Relaxed surfaces of CeC2Zr2N (P4/nmm)

Miller indices refer to the conventional cell with roughly a = 3.4 Å, c = 14.6 Å. A slab's termination, or an adsorbate's site, needn't be the most stable one. Unless it was free, the lattice is the bulk crystal's, which may come from another functional.

A (001) slab (4 C, 2 Ce, 2 N and 4 Zr atoms, net moment 1.1 μB), relaxed in r2SCAN:
12
Lattice="3.4024 0 0 0 3.4024 0 0 0 27.5285" pbc="T T F"
Ce 2.552 2.552 7.816
N 0.851 0.851 7.995
C 2.552 2.552 10.22
Zr 0.851 0.851 10.301
C 0.851 0.851 12.59
Zr 2.552 2.552 12.612
Zr 0.851 0.851 14.916
C 2.552 2.552 14.938
Zr 2.552 2.552 17.228
C 0.851 0.851 17.309
N 2.552 2.552 19.534
Ce 0.851 0.851 19.713

A (110) slab (20 C, 10 Ce, 10 N and 20 Zr atoms, net moment 4.5 μB), relaxed in r2SCAN:
60
Lattice="4.8117 0 0 0 14.6188 0 0 0 25.2034" pbc="T T F"
Ce 0 1.489 7.538
Ce 2.406 13.13 7.538
N 2.406 1.552 7.78
N 0 13.067 7.78
C 0 3.831 7.881
C 2.406 6.145 7.934
C 0 8.474 7.934
C 2.406 10.788 7.881
Zr 2.406 3.899 7.993
Zr 0 6.165 8.009
Zr 2.406 8.453 8.009
Zr 0 10.72 7.993
N 0 1.352 9.997
N 2.406 13.267 9.997
Ce 2.406 1.293 10.088
Ce 0 13.326 10.088
Zr 0 3.81 10.236
C 2.406 3.767 10.198
C 0 6.12 10.242
C 2.406 8.499 10.242
Zr 2.406 10.809 10.236
C 0 10.852 10.198
Zr 2.406 6.151 10.292
Zr 0 8.468 10.292
Ce 0 1.276 12.602
N 2.406 1.369 12.602
C 0 3.736 12.602
Zr 2.406 3.773 12.602
Zr 0 6.128 12.602
C 2.406 6.109 12.602
C 0 8.51 12.602
Zr 2.406 8.491 12.602
Zr 0 10.846 12.602
C 2.406 10.883 12.602
N 0 13.249 12.602
Ce 2.406 13.342 12.602
Zr 2.406 6.151 14.911
Zr 0 8.468 14.911
Zr 0 3.81 14.967
C 2.406 3.767 15.005
C 0 6.12 14.961
C 2.406 8.499 14.961
Zr 2.406 10.809 14.967
C 0 10.852 15.005
Ce 2.406 1.293 15.116
Ce 0 13.326 15.116
N 0 1.352 15.206
N 2.406 13.267 15.206
Zr 2.406 3.899 17.21
Zr 0 6.165 17.194
Zr 2.406 8.453 17.194
Zr 0 10.72 17.21
C 0 3.831 17.322
C 2.406 6.145 17.27
C 0 8.474 17.27
C 2.406 10.788 17.322
N 2.406 1.552 17.423
N 0 13.067 17.423
Ce 0 1.489 17.666
Ce 2.406 13.13 17.666

A (111) slab (20 C, 10 Ce, 10 N and 20 Zr atoms, net moment 4.6 μB), relaxed in r2SCAN:
60
Lattice="4.8117 0 0 2.4059 14.8154 0 0 0 27.016" pbc="T T F"
Ce 4.812 1.524 7.482
N 2.406 1.582 7.792
C 4.812 3.673 8.243
Zr 2.406 3.718 8.384
C 2.406 5.943 8.72
Zr 4.812 5.94 8.792
C 4.812 8.204 9.129
Zr 2.406 8.172 9.2
C 2.406 10.471 9.478
Ce 2.406 12.805 9.533
Zr 4.812 10.391 9.583
N 4.812 0.807 9.804
N 4.812 12.73 9.768
Ce 2.406 0.707 9.894
C 2.406 3.159 10.518
Zr 4.812 3.213 10.571
Zr 2.406 5.506 11.036
C 4.812 5.479 10.976
C 2.406 7.819 11.407
Zr 4.812 7.784 11.451
Zr 2.406 10.096 11.815
C 4.812 10.137 11.779
N 2.406 12.527 11.995
Ce 4.812 12.577 12.102
Ce 4.812 0.288 12.42
N 2.406 0.381 12.442
Zr 2.406 2.747 12.863
C 4.812 2.717 12.861
C 2.406 5.053 13.293
Zr 4.812 5.073 13.298
Zr 2.406 7.399 13.718
C 4.812 7.419 13.723
Zr 4.812 9.724 14.153
C 2.406 9.754 14.155
N 4.812 12.09 14.574
Ce 2.406 12.183 14.596
Ce 4.812 14.71 14.914
N 2.406 14.76 15.021
C 2.406 2.334 15.237
Zr 4.812 2.375 15.201
Zr 2.406 4.688 15.565
C 4.812 4.652 15.609
C 2.406 6.993 16.04
Zr 4.812 6.965 15.98
Zr 2.406 9.258 16.445
C 4.812 9.313 16.498
Ce 4.812 11.764 17.122
N 2.406 11.664 17.212
N 4.812 14.557 17.248
Zr 2.406 2.08 17.433
C 4.812 2.001 17.538
Ce 2.406 14.481 17.483
Zr 4.812 4.299 17.816
C 2.406 4.267 17.887
Zr 2.406 6.532 18.224
C 4.812 6.528 18.296
Zr 4.812 8.753 18.632
C 2.406 8.798 18.773
N 4.812 10.889 19.224
Ce 2.406 10.948 19.534

A (112) slab (20 C, 10 Ce, 10 N and 20 Zr atoms, net moment 4.9 μB), relaxed in r2SCAN:
60
Lattice="4.8117 0 0 0 15.3903 0 0 0 28.4567" pbc="T T F"
Ce 0 1.437 7.535
N 2.406 1.463 7.811
C 0 3.463 8.572
Zr 2.406 3.487 8.728
Zr 0 5.581 9.533
C 2.406 5.593 9.467
N 0 0.53 9.732
Ce 2.406 0.32 9.778
C 0 7.748 10.249
Zr 2.406 7.704 10.319
C 2.406 2.541 10.746
Zr 0 2.584 10.81
C 2.406 9.903 10.986
Zr 0 9.812 11.078
Ce 2.406 12.169 11.416
C 0 4.759 11.606
N 0 12.077 11.623
Zr 2.406 4.772 11.667
Ce 0 14.736 12.08
N 2.406 14.836 12.139
C 2.406 6.978 12.434
Zr 0 6.936 12.472
C 0 1.688 12.981
Zr 2.406 1.74 13.001
C 0 9.193 13.202
Zr 2.406 9.152 13.237
C 2.406 3.93 13.81
Zr 0 3.952 13.821
N 2.406 11.506 13.8
Ce 0 11.534 13.935
Ce 2.406 13.981 14.522
C 0 6.195 14.646
Zr 2.406 6.173 14.636
N 0 14.009 14.657
Zr 0 0.973 15.22
C 2.406 0.932 15.255
Zr 0 8.385 15.456
C 2.406 8.437 15.475
C 0 3.147 16.023
Zr 2.406 3.189 15.984
N 0 10.679 16.317
Ce 2.406 10.779 16.377
Zr 0 5.353 16.79
N 2.406 13.438 16.833
C 2.406 5.366 16.851
Ce 0 13.346 17.041
Zr 2.406 0.313 17.378
C 0 0.222 17.471
Zr 2.406 7.541 17.647
C 0 7.584 17.711
Zr 0 2.421 18.138
C 2.406 2.377 18.208
N 2.406 9.595 18.725
Ce 0 9.805 18.679
Zr 2.406 4.544 18.923
C 0 4.532 18.99
Zr 0 6.638 19.728
C 2.406 6.662 19.885
N 0 8.662 20.646
Ce 2.406 8.688 20.922
